Relaxed structures: I4/mmm TiGa3(001) on Fm-3m HoN(100)

4 cells of TiGa3(001) on 5 of HoN(100), with [010] along [01-3]; the film is strained by +2.1% and +2.1% in the plane and −1.2% along its normal. The learned potential PET-MAD placed the film on the substrate, for up to three pairs of terminations. DFT then relaxed up to 6 Å on each side of the interface, with the rest of the substrate held and the rest of the film rigid, and the same atoms of each slab alone.

The interface (36 Ga, 50 Ho, 50 N and 12 Ti atoms), relaxed in r2SCAN+rVV10:
148
Lattice="3.4255 6.8509 0 -6.8509 3.4255 0 0 0 50.4" pbc="T T F"
Ho -1.713 1.711 7.59
N -3.43 3.423 7.632
N -0.004 3.423 7.632
Ho -5.138 5.136 7.59
Ho -1.713 5.136 7.59
Ho 1.713 5.136 7.59
N -3.43 6.848 7.632
N -0.004 6.848 7.632
N 3.421 6.848 7.632
Ho -1.713 8.562 7.59
N -1.717 1.713 9.967
Ho -6.849 3.425 9.985
Ho -3.423 3.425 9.985
Ho 0.002 3.425 9.985
N -5.142 5.138 9.967
N -1.717 5.138 9.967
N 1.709 5.138 9.967
Ho -3.423 6.851 9.985
Ho 0.002 6.851 9.985
N -1.717 8.563 9.967
N 0 0 12.454
Ho -1.713 1.713 12.454
N -3.425 3.425 12.454
N 0 3.425 12.454
Ho -5.138 5.138 12.454
Ho -1.713 5.138 12.454
Ho 1.713 5.138 12.454
N -3.425 6.851 12.454
N 0 6.851 12.454
Ho -1.713 8.564 12.454
Ho 0 0 14.876
N -1.713 1.713 14.876
Ho -3.425 3.425 14.876
Ho 0 3.425 14.876
N -5.138 5.138 14.876
N -1.713 5.138 14.876
N 1.713 5.138 14.876
Ho -3.425 6.851 14.876
Ho 0 6.851 14.876
N -1.713 8.564 14.876
N 0 0 17.299
Ho -1.713 1.713 17.299
N -3.425 3.425 17.299
N 0 3.425 17.299
Ho -5.138 5.138 17.299
Ho -1.713 5.138 17.299
Ho 1.713 5.138 17.299
N -3.425 6.851 17.299
N 0 6.851 17.299
Ho -1.713 8.564 17.299
Ho 0 0 19.721
N -1.713 1.713 19.721
Ho -3.425 3.425 19.721
Ho 0 3.425 19.721
N -5.138 5.138 19.721
N -1.713 5.138 19.721
N 1.713 5.138 19.721
Ho -3.425 6.851 19.721
Ho 0 6.851 19.721
N -1.713 8.564 19.721
N 0 0 22.143
Ho -1.713 1.713 22.143
N -3.425 3.425 22.143
N 0 3.425 22.143
Ho -5.138 5.138 22.143
Ho -1.713 5.138 22.143
Ho 1.713 5.138 22.143
N -3.425 6.851 22.143
N 0 6.851 22.143
Ho -1.713 8.564 22.143
Ho 0 0 24.565
N -1.713 1.713 24.565
Ho -3.425 3.425 24.565
Ho 0 3.425 24.565
N -5.138 5.138 24.565
N -1.713 5.138 24.565
N 1.713 5.138 24.565
Ho -3.425 6.851 24.565
Ho 0 6.851 24.565
N -1.713 8.564 24.565
Ho -1.693 5.137 26.935
Ho -1.698 1.749 26.989
N -0.019 3.447 27.011
N -3.409 3.469 27.004
Ho -5.142 5.128 26.983
Ho 1.704 5.131 26.989
N -3.395 6.815 26.994
N 0.01 6.838 27.006
N 3.407 6.844 26.985
Ho -1.712 8.565 26.964
N -1.713 8.571 29.215
N -1.796 1.815 29.323
N 1.8 5.03 29.327
N -5.227 5.069 29.302
Ho -3.426 6.84 29.334
Ho 0.091 6.949 29.348
Ho -3.496 3.443 29.406
Ho 3.393 6.804 29.359
Ho 0.04 3.367 29.464
N -1.567 5.269 29.749
Ga -1.802 8.495 31.307
Ti -1.328 5.6 31.642
Ti -4.423 7.714 32.13
Ti -2.641 2.373 32.184
Ga -3.703 5.022 32.209
Ga 1.49 6.711 32.198
Ti -6.102 4.129 32.26
Ga -0.109 3.289 32.386
Ga -4.415 3.21 34.221
Ga -2.685 6.754 34.162
Ga -0.159 7.59 34.213
Ga -3.504 9.261 34.23
Ga -0.975 1.527 34.307
Ga -1.898 4.127 34.257
Ga 0.764 5.013 34.259
Ga -5.24 5.843 34.316
Ga -0.988 5.845 36.343
Ga -2.698 2.415 36.41
Ga -6.109 4.119 36.443
Ti -3.541 4.988 36.439
Ti 1.587 6.691 36.429
Ga -4.386 7.555 36.403
Ti -1.833 8.4 36.425
Ti -0.121 3.286 36.47
Ga -0.977 1.569 38.6
Ga -4.403 3.281 38.6
Ga -1.833 4.138 38.601
Ga 0.736 4.994 38.6
Ga -5.258 5.85 38.601
Ga -2.69 6.707 38.6
Ga -0.12 7.563 38.601
Ga -3.546 9.276 38.601
Ti -2.694 2.419 40.68
Ti -6.12 4.131 40.68
Ti -0.982 5.844 40.68
Ti -4.407 7.557 40.68
Ga -0.123 3.277 40.757
Ga -3.548 4.99 40.757
Ga 1.59 6.702 40.757
Ga -1.836 8.415 40.757
Ga -0.982 1.573 42.867
Ga -4.407 3.285 42.867
Ga -1.835 4.139 42.868
Ga 0.731 4.998 42.867
Ga -5.26 5.851 42.868
Ga -2.695 6.711 42.867
Ga -0.122 7.564 42.868
Ga -3.548 9.277 42.868

The strained slab of I4/mmm TiGa3(001) alone (36 Ga and 12 Ti atoms), relaxed in r2SCAN+rVV10:
48
Lattice="3.4255 6.8509 0 -6.8509 3.4255 0 0 0 25.6" pbc="T T F"
Ga -0.117 3.278 7.411
Ga -3.541 4.989 7.359
Ga 1.597 6.701 7.36
Ga -1.829 8.417 7.412
Ti -2.685 2.42 7.683
Ti -6.111 4.135 7.684
Ti -0.972 5.848 7.684
Ti -4.398 7.559 7.684
Ga -0.976 1.562 9.707
Ga -4.395 3.286 9.707
Ga -1.834 4.139 9.707
Ga 0.743 4.999 9.707
Ga -5.248 5.846 9.708
Ga -2.688 6.7 9.707
Ga -0.111 7.559 9.708
Ga -3.547 9.277 9.707
Ga -2.686 2.423 11.853
Ti -0.117 3.279 11.931
Ga -6.112 4.136 11.853
Ti -3.543 4.992 11.93
Ga -0.973 5.848 11.853
Ti 1.596 6.704 11.93
Ga -4.399 7.561 11.853
Ti -1.83 8.417 11.931
Ga -0.972 1.569 14.067
Ga -4.397 3.281 14.067
Ga -1.828 4.138 14.068
Ga 0.741 4.994 14.067
Ga -5.253 5.851 14.068
Ga -2.685 6.707 14.067
Ga -0.115 7.563 14.068
Ga -3.54 9.276 14.068
Ti -2.689 2.419 16.147
Ti -6.115 4.132 16.147
Ti -0.976 5.844 16.147
Ti -4.402 7.557 16.147
Ga -0.118 3.277 16.224
Ga -3.543 4.99 16.224
Ga 1.595 6.703 16.224
Ga -1.83 8.415 16.224
Ga -0.977 1.573 18.334
Ga -4.402 3.286 18.334
Ga -1.829 4.139 18.335
Ga 0.736 4.998 18.334
Ga -5.255 5.852 18.335
Ga -2.689 6.711 18.334
Ga -0.117 7.564 18.335
Ga -3.542 9.277 18.335

The interface (36 Ga, 50 Ho, 50 N and 12 Ti atoms), relaxed in r2SCAN+rVV10:
148
Lattice="3.4255 6.8509 0 -6.8509 3.4255 0 0 0 50.4" pbc="T T F"
Ho -1.713 1.711 7.584
N -3.43 3.423 7.626
N -0.004 3.423 7.626
Ho -5.138 5.136 7.584
Ho -1.713 5.136 7.584
Ho 1.713 5.136 7.584
N -3.43 6.848 7.626
N -0.004 6.848 7.626
N 3.421 6.848 7.626
Ho -1.713 8.562 7.584
N -1.717 1.713 9.961
Ho -6.849 3.425 9.979
Ho -3.423 3.425 9.979
Ho 0.002 3.425 9.979
N -5.142 5.138 9.961
N -1.717 5.138 9.961
N 1.709 5.138 9.961
Ho -3.423 6.851 9.979
Ho 0.002 6.851 9.979
N -1.717 8.563 9.961
N 0 0 12.448
Ho -1.713 1.713 12.448
N -3.425 3.425 12.448
N 0 3.425 12.448
Ho -5.138 5.138 12.448
Ho -1.713 5.138 12.448
Ho 1.713 5.138 12.448
N -3.425 6.851 12.448
N 0 6.851 12.448
Ho -1.713 8.564 12.448
Ho 0 0 14.87
N -1.713 1.713 14.87
Ho -3.425 3.425 14.87
Ho 0 3.425 14.87
N -5.138 5.138 14.87
N -1.713 5.138 14.87
N 1.713 5.138 14.87
Ho -3.425 6.851 14.87
Ho 0 6.851 14.87
N -1.713 8.564 14.87
N 0 0 17.292
Ho -1.713 1.713 17.292
N -3.425 3.425 17.292
N 0 3.425 17.292
Ho -5.138 5.138 17.292
Ho -1.713 5.138 17.292
Ho 1.713 5.138 17.292
N -3.425 6.851 17.292
N 0 6.851 17.292
Ho -1.713 8.564 17.292
Ho 0 0 19.714
N -1.713 1.713 19.714
Ho -3.425 3.425 19.714
Ho 0 3.425 19.714
N -5.138 5.138 19.714
N -1.713 5.138 19.714
N 1.713 5.138 19.714
Ho -3.425 6.851 19.714
Ho 0 6.851 19.714
N -1.713 8.564 19.714
N 0 0 22.137
Ho -1.713 1.713 22.137
N -3.425 3.425 22.137
N 0 3.425 22.137
Ho -5.138 5.138 22.137
Ho -1.713 5.138 22.137
Ho 1.713 5.138 22.137
N -3.425 6.851 22.137
N 0 6.851 22.137
Ho -1.713 8.564 22.137
Ho 0 0 24.559
N -1.713 1.713 24.559
Ho -3.425 3.425 24.559
Ho 0 3.425 24.559
N -5.138 5.138 24.559
N -1.713 5.138 24.559
N 1.713 5.138 24.559
Ho -3.425 6.851 24.559
Ho 0 6.851 24.559
N -1.713 8.564 24.559
Ho -1.712 8.564 26.937
N -0.007 0.012 27.001
Ho -1.703 1.713 26.976
N -3.415 3.433 27.002
N -0.001 3.427 27.01
Ho -5.137 5.149 26.976
Ho -1.714 5.129 26.975
Ho 1.703 5.14 26.975
N -3.436 6.846 27.001
N 0.006 6.842 27.003
N -1.712 8.568 29.188
N -1.668 1.686 29.385
Ho -3.48 3.396 29.366
Ho -0.002 3.43 29.384
N -1.743 5.098 29.385
N -5.11 5.187 29.382
N 1.669 5.17 29.381
Ho -3.371 6.88 29.363
Ho -0.029 6.907 29.367
Ho -3.395 10.223 29.362
Ga -1.484 1.852 31.477
Ga -1.579 4.932 31.475
Ga 1.513 4.992 31.467
Ga -5.29 5.361 31.468
Ga -4.112 3.242 32.241
Ga -2.734 7.089 32.234
Ga -0.216 7.574 32.235
Ga -3.218 9.621 32.24
Ti 0.001 3.451 33.216
Ti -3.43 5.168 33.979
Ti 1.708 6.882 33.979
Ga -2.473 2.621 34.215
Ga -6.018 4.408 34.219
Ga -0.838 5.926 34.206
Ga -4.38 7.717 34.211
Ti -1.715 8.594 34.22
Ga -4.281 3.472 36.226
Ga -2.575 6.864 36.223
Ga 0.014 7.734 36.224
Ga -3.445 9.453 36.225
Ga -0.866 1.716 36.272
Ga -1.744 4.32 36.269
Ga 0.86 5.197 36.268
Ga -5.113 6.02 36.271
Ti -2.573 2.6 38.356
Ga -0.003 3.457 38.432
Ti -5.998 4.313 38.356
Ga -3.429 5.17 38.432
Ti -0.86 6.026 38.356
Ga 1.71 6.883 38.432
Ti -4.285 7.738 38.356
Ga -1.716 8.595 38.432
Ga -0.852 1.74 40.572
Ga -4.278 3.453 40.572
Ga -1.711 4.312 40.572
Ga 0.861 5.165 40.572
Ga -5.137 6.025 40.572
Ga -2.565 6.878 40.572
Ga 0.001 7.737 40.572
Ga -3.424 9.45 40.572
Ti 0.002 3.448 42.609
Ti -3.424 5.161 42.609
Ti 1.714 6.874 42.609
Ti -1.711 8.586 42.609
Ga -2.57 2.588 42.791
Ga -5.996 4.301 42.791
Ga -0.857 6.013 42.791
Ga -4.283 7.726 42.791

The strained slab of I4/mmm TiGa3(001) alone (36 Ga and 12 Ti atoms), relaxed in r2SCAN+rVV10:
48
Lattice="3.4255 6.8509 0 -6.8509 3.4255 0 0 0 24" pbc="T T F"
Ga -0.859 1.758 6.629
Ga -4.284 3.47 6.629
Ga -1.715 4.327 6.629
Ga 0.854 5.183 6.629
Ga -5.141 6.04 6.63
Ga -2.571 6.896 6.629
Ga -0.003 7.752 6.63
Ga -3.428 9.465 6.629
Ti -0.003 3.47 8.698
Ti -3.429 5.183 8.698
Ti 1.71 6.896 8.698
Ti -1.716 8.608 8.698
Ga -2.572 2.614 8.758
Ga -5.998 4.327 8.758
Ga -0.86 6.039 8.758
Ga -4.285 7.752 8.758
Ga -0.859 1.757 10.842
Ga -4.285 3.47 10.842
Ga -1.716 4.326 10.842
Ga 0.854 5.182 10.842
Ga -5.141 6.039 10.842
Ga -2.572 6.895 10.842
Ga -0.003 7.752 10.842
Ga -3.428 9.464 10.842
Ti -2.573 2.614 12.976
Ti -5.998 4.327 12.976
Ti -0.86 6.04 12.976
Ti -4.286 7.752 12.976
Ga -0.003 3.471 13.051
Ga -3.429 5.184 13.051
Ga 1.709 6.897 13.051
Ga -1.716 8.609 13.051
Ga -0.852 1.754 15.191
Ga -4.278 3.467 15.191
Ga -1.712 4.326 15.191
Ga 0.86 5.179 15.191
Ga -5.137 6.039 15.191
Ga -2.565 6.892 15.191
Ga 0.001 7.752 15.191
Ga -3.424 9.464 15.191
Ti 0.001 3.462 17.229
Ti -3.424 5.175 17.229
Ti 1.714 6.888 17.229
Ti -1.711 8.601 17.229
Ga -2.57 2.602 17.411
Ga -5.996 4.315 17.411
Ga -0.858 6.028 17.411
Ga -4.283 7.74 17.411
